Relaxed point defects in Ta3N5 (Cmcm)

Each is one defect in a periodic cell, named by the atoms that it adds and removes. Nearby atoms may have rearranged, and its site needn't be the most stable one. Unless it was free, the lattice is the bulk crystal's, which may come from another functional.

One interstitial N atom (N51Ta30, charge -3), relaxed in r2SCAN:
81
Lattice="0 -10.2603 0 0 0 10.2961 -9.6818 -5.1302 0" pbc="T T T"
Ta -7.783 -11.63 0.617
Ta -3.845 -11.622 0.626
Ta -5.815 -6.456 0.61
Ta -9.651 -6.571 0.678
Ta -1.973 -6.557 0.668
N -1.923 -2.016 0.738
N -5.818 -12.138 0.752
N -7.709 -7.156 0.767
N -3.916 -7.153 0.76
N -0.032 -7.143 0.752
N -3.616 -9.79 1.147
N -9.672 -14.948 1.228
N -7.998 -9.797 1.151
N -1.962 -4.683 1.23
N -5.825 -4.554 1.2
Ta -5.832 -13.306 2.569
N -7.769 -12.674 2.571
N -5.797 -9.381 2.568
Ta -7.396 -8.365 2.571
Ta -4.195 -8.332 2.572
Ta -0.054 -8.263 2.57
N -1.94 -7.576 2.572
N -5.802 -6.886 2.574
Ta -1.922 -3.126 2.573
N -3.867 -2.395 2.57
N -0.037 -2.418 2.572
N -9.672 -14.947 3.918
N -1.957 -4.683 3.917
N -5.82 -4.553 3.943
N -7.992 -9.799 3.993
N -3.618 -9.79 3.998
N -5.819 -12.139 4.386
N -7.711 -7.158 4.378
N -3.916 -7.154 4.385
N -0.032 -7.143 4.39
N -1.925 -2.017 4.403
Ta -7.783 -11.632 4.534
Ta -3.851 -11.622 4.525
Ta -9.653 -6.569 4.466
Ta -1.974 -6.557 4.482
Ta -5.816 -6.454 4.533
Ta -7.768 -8.913 5.764
Ta -3.863 -8.917 5.771
Ta -0.011 -8.936 5.752
Ta -5.816 -3.751 5.769
Ta -1.944 -3.794 5.756
N -7.76 -13.429 5.902
N -5.813 -8.29 5.926
N -1.928 -8.312 5.923
N -3.871 -3.167 5.901
N -0.014 -3.179 5.917
N -7.737 -10.757 6.396
N -3.914 -10.76 6.395
N -5.814 -5.561 6.416
N -1.952 -5.642 6.359
N 0 -0.514 6.36
N -5.814 -12.925 7.72
Ta -7.746 -12.293 7.72
Ta -3.868 -12.294 7.722
N -0.002 -7.851 7.72
N -7.759 -7.811 7.721
N -3.864 -7.811 7.72
Ta -9.678 -7.156 7.723
Ta -5.8 -7.15 7.722
Ta -1.92 -7.158 7.723
N -1.941 -2.727 7.722
N -7.731 -10.758 9.045
N -3.901 -10.76 9.044
N -5.807 -5.562 9.024
N -9.676 -5.643 9.079
N -1.943 -5.642 9.081
N -7.761 -13.428 9.54
N -5.812 -8.291 9.517
N -1.929 -8.313 9.519
N -3.872 -3.169 9.539
N -0.014 -3.179 9.526
Ta -7.769 -8.915 9.673
Ta -3.864 -8.918 9.669
Ta -0.012 -8.934 9.688
Ta -1.947 -3.793 9.683
Ta -5.819 -3.747 9.672

One interstitial N atom (N51Ta30, charge +1), loosely relaxed in r2SCAN:
81
Lattice="0 -10.2603 0 0 0 10.2961 -9.6818 -5.1302 0" pbc="T T T"
Ta -3.896 -11.748 0.531
Ta -7.768 -11.644 0.611
Ta -5.826 -6.532 0.621
Ta -1.962 -6.529 0.615
Ta -0.017 -1.381 0.607
N -5.862 -12.307 0.732
N -3.898 -7.258 0.705
N -7.766 -7.12 0.735
N -0.029 -7.111 0.737
N -1.926 -2.052 0.73
N -7.763 -9.788 1.214
N -0.034 -9.787 1.214
N -5.799 -4.683 1.219
N -2.003 -4.685 1.221
N -4.541 -9.897 1.414
N -3.275 -9.903 1.431
Ta -5.844 -3.125 2.548
Ta -1.965 -3.124 2.545
N -7.775 -12.705 2.561
Ta -7.777 -8.243 2.561
Ta -3.901 -8.2 2.643
Ta -0.032 -8.238 2.56
N -5.853 -7.474 2.587
N -1.946 -7.494 2.583
N -3.898 -2.427 2.553
N -0.016 -2.441 2.564
N -7.747 -9.773 3.91
N -3.898 -9.768 3.924
N -0.029 -9.771 3.91
N -5.834 -4.639 3.919
N -1.946 -4.64 3.918
N -5.829 -12.226 4.36
N -7.783 -7.096 4.385
N -3.896 -7.089 4.372
N -0.011 -7.096 4.381
N -1.964 -1.968 4.361
Ta -3.894 -11.652 4.521
Ta -7.756 -11.626 4.516
Ta -5.86 -6.489 4.501
Ta -1.93 -6.487 4.504
Ta -0.032 -1.365 4.514
Ta -7.768 -8.888 5.745
Ta -3.897 -8.883 5.737
Ta -0.021 -8.891 5.744
Ta -5.838 -3.753 5.75
Ta -1.956 -3.754 5.75
N -7.762 -13.419 5.898
N -5.828 -8.279 5.897
N -1.959 -8.282 5.899
N -0.026 -3.159 5.898
N -3.894 -3.133 5.892
N -7.758 -10.737 6.356
N -3.896 -10.727 6.367
N -5.856 -5.596 6.366
N -1.948 -5.598 6.364
N -0.043 -0.478 6.358
N -5.812 -12.953 7.719
Ta -7.734 -12.267 7.707
Ta -3.885 -12.247 7.688
N -7.78 -7.805 7.702
N -3.895 -7.811 7.698
N -0.005 -7.802 7.703
Ta -5.896 -7.107 7.69
Ta -1.876 -7.111 7.689
N -1.974 -2.696 7.717
Ta -0.034 -2.01 7.704
N -7.751 -10.759 9.061
N -3.893 -10.707 9.109
N -5.824 -5.629 9.066
N -1.959 -5.632 9.068
N -0.017 -0.498 9.062
Ta -3.902 -8.767 9.406
N -7.772 -13.446 9.506
N -5.85 -8.311 9.5
N -1.944 -8.32 9.499
N -0.021 -3.189 9.5
N -3.896 -3.124 9.551
Ta -7.778 -8.91 9.67
Ta -0.023 -8.91 9.67
Ta -5.86 -3.778 9.671
Ta -1.943 -3.775 9.669

One interstitial N atom (N51Ta30, charge -2, atomic moments summing to 0.7 μB), loosely relaxed in r2SCAN:
81
Lattice="0 -10.2603 0 0 0 10.2961 -9.6818 -5.1302 0" pbc="T T T"
Ta -7.72 -11.582 0.617
Ta -3.853 -11.615 0.628
N -7.67 -7.157 0.6
Ta -5.788 -6.502 0.579
Ta -1.92 -6.494 0.58
N -5.793 -12.229 0.741
N -9.667 -12.147 0.747
N -3.854 -7.115 0.726
Ta -9.64 -6.484 0.749
N -1.913 -1.95 0.8
N -7.649 -9.752 1.207
N -3.864 -9.761 1.222
N -0.188 -9.659 1.178
N -5.816 -4.651 1.215
N -2.084 -4.661 1.189
N -7.744 -12.699 2.568
Ta -3.869 -8.203 2.564
Ta -0.036 -8.185 2.566
Ta -7.733 -8.141 2.564
N -5.761 -7.488 2.566
N -1.945 -7.486 2.566
N -8.806 -6.259 2.566
Ta -2.009 -3.195 2.565
Ta -5.835 -3.115 2.567
N -0.053 -3.023 2.57
N -3.918 -2.393 2.566
N -7.645 -9.751 3.923
N -3.863 -9.761 3.911
N -5.805 -4.653 3.921
N -2.078 -4.66 3.947
N -0.179 -9.658 3.956
N -1.915 -1.95 4.332
N -5.794 -12.231 4.391
N -9.667 -12.146 4.385
N -3.854 -7.117 4.404
Ta -9.639 -6.487 4.382
Ta -7.723 -11.579 4.519
Ta -3.855 -11.613 4.509
N -7.671 -7.161 4.531
Ta -5.788 -6.504 4.556
Ta -1.92 -6.493 4.557
Ta -9.663 -14.036 5.766
Ta -7.732 -8.874 5.773
Ta -3.844 -8.884 5.761
Ta -5.799 -3.745 5.754
Ta -1.917 -3.732 5.752
N -7.724 -13.434 5.898
N -9.671 -8.281 5.885
N -1.913 -8.264 5.925
N -3.852 -3.133 5.905
N -5.76 -8.314 5.952
N -9.582 -5.615 6.338
N -7.722 -10.756 6.37
N -3.833 -10.736 6.362
N -5.759 -5.597 6.377
N -1.892 -5.577 6.382
N -5.783 -12.956 7.717
N -9.653 -12.919 7.716
Ta -7.715 -12.277 7.716
Ta -3.835 -12.272 7.718
N -7.726 -7.825 7.714
N -3.829 -7.793 7.716
Ta -5.747 -7.151 7.715
Ta -9.631 -7.112 7.713
Ta -1.88 -7.12 7.717
N -1.911 -2.674 7.716
N -5.751 -5.598 9.049
N -1.885 -5.575 9.047
N -7.725 -10.754 9.062
N -3.831 -10.735 9.068
N -9.584 -5.615 9.089
N -7.725 -13.435 9.534
N -9.672 -8.279 9.549
N -5.762 -8.313 9.48
N -1.914 -8.263 9.508
N -3.853 -3.134 9.529
Ta -9.663 -14.035 9.663
Ta -7.734 -8.871 9.652
Ta -3.845 -8.881 9.665
Ta -5.8 -3.747 9.673
Ta -1.917 -3.731 9.675

One interstitial N atom (N101Ta60, charge -1), loosely relaxed in r2SCAN:
161
Lattice="5.8091 -5.1302 10.2961 5.8091 -5.1302 -10.2961 13.5545 5.1302 0" pbc="T T T"
Ta 15.487 -1.364 -9.676
N 13.541 -1.971 -9.534
N 5.808 -4.639 -9.069
Ta 9.664 -3.107 -7.722
Ta 13.54 -3.107 -7.722
N 11.606 -2.429 -7.722
N 15.477 -2.416 -7.722
N 5.809 -4.639 -6.375
N 9.666 -4.647 -6.377
N 13.546 -4.645 -6.376
N 15.468 0.487 -6.374
N 9.673 -1.97 -5.909
N 13.541 -1.971 -5.91
N 21.287 -1.975 -5.914
N 17.415 -1.916 -5.896
Ta 9.664 -6.497 -5.768
Ta 11.609 -1.364 -5.771
Ta 15.486 -1.364 -5.767
Ta 19.343 -1.364 -5.77
Ta 7.742 -1.336 -5.774
Ta 5.812 -3.757 -4.534
Ta 9.673 -3.759 -4.537
Ta 13.548 -3.757 -4.531
Ta 17.421 -3.768 -4.523
Ta 15.477 1.369 -4.527
N 3.865 -3.162 -4.385
N 7.739 -3.163 -4.389
N 11.609 -3.164 -4.397
N 15.482 -3.154 -4.383
N 19.357 -3.15 -4.389
N 13.55 1.974 -4.378
N 9.668 -5.612 -3.927
N 13.553 -5.61 -3.924
N 7.732 -0.491 -3.919
N 11.609 -0.484 -3.929
N 15.469 -0.477 -3.923
N 19.369 -0.474 -3.924
N 11.611 -7.832 -2.575
Ta 9.679 -7.149 -2.582
Ta 13.548 -7.147 -2.564
N 5.802 -2.702 -2.573
N 9.671 -2.705 -2.575
N 13.545 -2.7 -2.581
N 17.428 -2.664 -2.563
N 21.297 -2.697 -2.576
Ta 3.87 -2.019 -2.565
Ta 7.739 -2.017 -2.583
Ta 11.619 -2.017 -2.581
Ta 15.492 -2.018 -2.584
Ta 19.363 -2.008 -2.58
N 15.487 2.433 -2.572
N 11.619 2.466 -2.584
Ta 13.553 3.122 -2.567
N 11.656 -0.473 -1.253
N 9.709 -5.615 -1.24
N 13.542 -5.621 -1.229
N 17.42 -5.615 -1.218
N 21.279 -5.607 -1.225
N 3.86 -0.482 -1.22
N 7.745 -0.48 -1.223
N 15.486 -0.476 -1.237
N 19.363 -0.474 -1.226
N 9.673 -8.292 -0.762
N 13.548 -8.293 -0.758
N 3.861 -3.161 -0.757
N 7.733 -3.155 -0.763
N 11.598 -3.153 -0.764
N 15.498 -3.174 -0.792
N 19.358 -3.156 -0.769
N 9.672 1.976 -0.765
N 13.547 1.98 -0.758
Ta 11.62 -8.888 -0.614
Ta 5.799 -3.755 -0.617
Ta 9.662 -3.762 -0.634
Ta 13.556 -3.756 -0.619
Ta 17.425 -3.76 -0.622
Ta 21.285 -3.761 -0.621
Ta 7.737 1.373 -0.617
Ta 11.611 1.363 -0.626
Ta 15.477 1.371 -0.614
Ta 9.666 -6.534 0.594
Ta 13.552 -6.466 0.627
Ta 17.419 -6.495 0.624
Ta 3.855 -1.367 0.621
Ta 7.734 -1.362 0.616
Ta 11.59 -1.392 0.598
Ta 15.482 -1.375 0.587
Ta 19.353 -1.366 0.611
Ta 13.535 3.766 0.623
N 13.575 -2.012 0.662
N 17.425 -1.971 0.747
N 11.607 3.213 0.748
N 11.611 -7.087 0.764
N 15.482 -7.1 0.761
N 5.792 -1.966 0.754
N 9.665 -1.98 0.791
N 21.284 -1.982 0.753
N 15.478 3.155 0.766
N 9.535 -4.689 1.194
N 5.793 -4.646 1.226
N 13.602 -4.63 1.221
N 17.42 -4.641 1.227
N 21.277 -4.643 1.226
N 3.856 0.483 1.23
N 7.736 0.485 1.229
N 15.465 0.474 1.222
N 11.534 0.555 1.176
Ta 11.609 -8.232 2.574
N 9.667 -7.565 2.574
N 13.545 -7.551 2.574
Ta 9.513 -3.26 2.573
Ta 5.764 -3.113 2.574
Ta 17.425 -3.101 2.573
Ta 21.284 -3.113 2.574
Ta 13.569 -3.024 2.574
N 11.522 -2.941 2.574
N 3.848 -2.431 2.574
N 7.682 -2.409 2.574
N 15.515 -2.39 2.574
N 19.354 -2.414 2.574
N 12 -1.54 2.575
Ta 11.585 1.996 2.574
Ta 15.46 2.006 2.574
N 13.531 2.688 2.574
N 5.794 -4.646 3.922
N 13.602 -4.631 3.928
N 17.421 -4.641 3.921
N 15.466 0.474 3.926
N 9.537 -4.689 3.954
N 11.541 0.556 3.971
N 11.611 -7.088 4.384
N 5.791 -1.966 4.394
N 9.665 -1.979 4.357
N 17.425 -1.971 4.401
N 21.283 -1.982 4.395
N 13.576 -2.012 4.486
Ta 7.734 -1.362 4.533
Ta 19.352 -1.366 4.538
Ta 9.665 -6.534 4.555
Ta 11.59 -1.393 4.551
Ta 15.482 -1.376 4.562
Ta 5.8 -3.755 5.765
Ta 9.662 -3.762 5.781
Ta 13.557 -3.756 5.766
Ta 17.426 -3.76 5.769
Ta 15.478 1.371 5.762
N 3.862 -3.161 5.906
N 7.734 -3.154 5.912
N 11.598 -3.154 5.913
N 15.499 -3.174 5.94
N 9.708 -5.615 6.389
N 11.652 -0.473 6.402
N 15.486 -0.475 6.386
N 19.361 -0.475 6.374
N 9.671 -2.706 7.724
N 13.544 -2.7 7.729
Ta 11.619 -2.017 7.73
Ta 15.492 -2.018 7.733
N 19.37 -0.474 9.073
N 11.608 -3.164 9.545
Ta 9.672 -3.759 9.684

One interstitial N atom (N101Ta60, atomic moments summing to 0.7 μB), loosely relaxed in r2SCAN:
161
Lattice="5.8091 -5.1302 10.2961 5.8091 -5.1302 -10.2961 13.5545 5.1302 0" pbc="T T T"
Ta 15.489 -1.377 -9.682
N 13.555 -1.977 -9.537
N 5.81 -4.652 -9.072
Ta 9.681 -3.113 -7.723
Ta 13.551 -3.116 -7.722
N 11.617 -2.436 -7.722
N 15.491 -2.438 -7.723
N 5.809 -4.654 -6.376
N 9.672 -4.643 -6.371
N 13.559 -4.644 -6.37
N 15.494 0.48 -6.375
N 9.68 -1.966 -5.911
N 13.555 -1.968 -5.911
N 17.427 -1.975 -5.91
N 21.292 -1.973 -5.896
Ta 9.668 -6.497 -5.774
Ta 7.745 -1.368 -5.769
Ta 11.617 -1.37 -5.769
Ta 15.489 -1.371 -5.769
Ta 19.359 -1.378 -5.768
Ta 5.81 -3.766 -4.551
Ta 9.684 -3.761 -4.529
Ta 13.558 -3.763 -4.527
Ta 17.429 -3.767 -4.529
Ta 15.495 1.364 -4.537
N 3.878 -3.162 -4.389
N 7.74 -3.161 -4.386
N 11.621 -3.163 -4.39
N 15.496 -3.162 -4.386
N 19.364 -3.161 -4.381
N 13.555 1.971 -4.396
N 9.683 -5.606 -3.916
N 13.558 -5.609 -3.917
N 7.751 -0.483 -3.925
N 11.624 -0.483 -3.925
N 15.494 -0.484 -3.924
N 19.362 -0.482 -3.922
N 11.621 -7.834 -2.58
Ta 9.685 -7.148 -2.577
Ta 13.561 -7.148 -2.577
N 9.69 -2.689 -2.583
N 13.558 -2.698 -2.575
N 17.435 -2.707 -2.569
N 21.297 -2.704 -2.57
Ta 3.852 -2.014 -2.578
Ta 7.771 -2.014 -2.577
Ta 11.629 -2.015 -2.578
Ta 15.497 -2.021 -2.575
Ta 19.367 -2.007 -2.584
N 11.619 2.426 -2.577
N 15.485 2.435 -2.586
Ta 13.552 3.111 -2.575
N 5.809 -2.733 -2.548
N 9.683 -5.616 -1.224
N 13.552 -5.617 -1.225
N 17.44 -5.62 -1.225
N 21.295 -5.621 -1.225
N 3.875 -0.486 -1.228
N 7.742 -0.487 -1.228
N 11.625 -0.485 -1.226
N 15.496 -0.487 -1.224
N 19.364 -0.472 -1.216
N 9.69 -8.304 -0.773
N 13.557 -8.295 -0.764
N 11.618 -3.161 -0.765
N 15.485 -3.175 -0.77
N 3.851 -3.144 -0.782
N 7.766 -3.145 -0.783
N 9.681 1.956 -0.764
N 13.553 1.968 -0.765
Ta 5.808 -3.719 -0.703
N 19.365 -3.123 -0.725
Ta 11.625 -8.897 -0.62
Ta 9.685 -3.762 -0.618
Ta 13.551 -3.767 -0.619
Ta 17.415 -3.762 -0.612
Ta 21.316 -3.762 -0.614
Ta 7.744 1.358 -0.619
Ta 11.617 1.364 -0.62
Ta 15.488 1.366 -0.618
Ta 9.683 -6.5 0.617
Ta 13.556 -6.502 0.617
Ta 17.428 -6.507 0.614
Ta 3.871 -1.38 0.631
Ta 7.743 -1.38 0.629
Ta 11.618 -1.371 0.618
Ta 15.489 -1.372 0.62
Ta 19.363 -1.412 0.585
Ta 13.554 3.756 0.617
N 5.807 -2.04 0.747
N 17.396 -2.027 0.748
N 21.332 -2.027 0.748
N 11.619 -7.108 0.759
N 15.49 -7.103 0.759
N 9.681 -1.969 0.754
N 13.552 -1.976 0.759
N 11.619 3.155 0.758
N 15.49 3.159 0.754
N 13.547 -4.651 1.225
N 17.422 -4.664 1.231
N 21.3 -4.664 1.231
N 9.686 -4.647 1.223
N 3.885 0.477 1.225
N 7.728 0.476 1.226
N 11.62 0.48 1.225
N 15.483 0.482 1.224
N 6.499 -4.681 1.296
N 18.671 0.448 1.298
Ta 11.617 -8.245 2.568
N 9.686 -7.566 2.579
N 13.554 -7.562 2.574
Ta 5.806 -3.118 2.616
Ta 9.67 -3.106 2.572
Ta 13.546 -3.114 2.572
Ta 17.416 -3.114 2.562
Ta 21.303 -3.114 2.561
N 3.849 -2.356 2.593
N 7.764 -2.359 2.593
N 11.611 -2.425 2.572
N 15.483 -2.437 2.578
N 19.363 -2.423 2.556
Ta 11.615 2.016 2.572
Ta 15.495 2.021 2.573
N 13.557 2.703 2.573
N 5.809 -4.653 3.925
N 9.672 -4.645 3.919
N 13.547 -4.648 3.92
N 17.425 -4.65 3.921
N 11.621 0.481 3.922
N 15.498 0.484 3.921
N 11.618 -7.103 4.384
N 5.807 -1.975 4.374
N 9.687 -1.972 4.399
N 13.554 -1.972 4.386
N 17.426 -1.971 4.379
N 21.301 -1.972 4.38
Ta 9.68 -6.497 4.524
Ta 7.755 -1.367 4.523
Ta 11.62 -1.369 4.53
Ta 15.491 -1.369 4.527
Ta 19.362 -1.383 4.531
Ta 5.81 -3.764 5.777
Ta 9.683 -3.759 5.765
Ta 13.556 -3.76 5.763
Ta 17.427 -3.765 5.76
Ta 15.493 1.364 5.768
N 3.872 -3.16 5.909
N 7.745 -3.16 5.906
N 11.62 -3.165 5.908
N 15.492 -3.162 5.904
N 9.683 -5.614 6.37
N 11.622 -0.486 6.374
N 15.49 -0.487 6.372
N 19.36 -0.487 6.37
N 9.684 -2.701 7.72
N 13.557 -2.704 7.72
Ta 11.624 -2.022 7.724
Ta 15.493 -2.023 7.723
N 19.367 -0.487 9.069
N 11.618 -3.171 9.531
Ta 9.684 -3.771 9.676
